Relaxed surfaces of Sc2CoSi2 (C2/m)

Miller indices refer to the conventional cell with roughly a = 9.7 Å, b = 4.0 Å, c = 9.4 Å, beta = 118.1°. A slab's termination, or an adsorbate's site, needn't be the most stable one. Unless it was free, the lattice is the bulk crystal's, which may come from another functional.

A (20-1) slab (6 Co, 12 Sc and 12 Si atoms, net moment 1.9 μB), relaxed in r2SCAN:
30
Lattice="3.9595 0 0 1.9797 8.2686 0 0 0 27.9025" pbc="T T F"
Sc 1.98 1.532 7.607
Si 1.98 7.852 7.704
Sc 1.98 5.18 7.821
Si 3.959 3.265 8.332
Co 3.959 7.324 8.662
Co 3.959 1.151 9.408
Si 3.959 5.24 9.764
Si 1.98 0.606 10.402
Sc 1.98 3.339 10.372
Sc 1.98 6.892 10.65
Sc 3.959 1.392 12.348
Sc 3.959 4.943 12.645
Si 3.959 7.665 12.592
Si 1.98 3.021 13.246
Co 1.98 7.146 13.564
Co 1.98 0.914 14.339
Si 1.98 5.039 14.656
Si 3.959 0.395 15.311
Sc 3.959 3.117 15.257
Sc 3.959 6.668 15.554
Sc 1.98 1.168 17.252
Sc 1.98 4.721 17.531
Si 1.98 7.454 17.501
Si 3.959 2.82 18.139
Co 3.959 6.909 18.495
Co 3.959 0.736 19.241
Si 3.959 4.795 19.57
Sc 1.98 2.88 20.082
Si 1.98 0.209 20.198
Sc 1.98 6.528 20.295
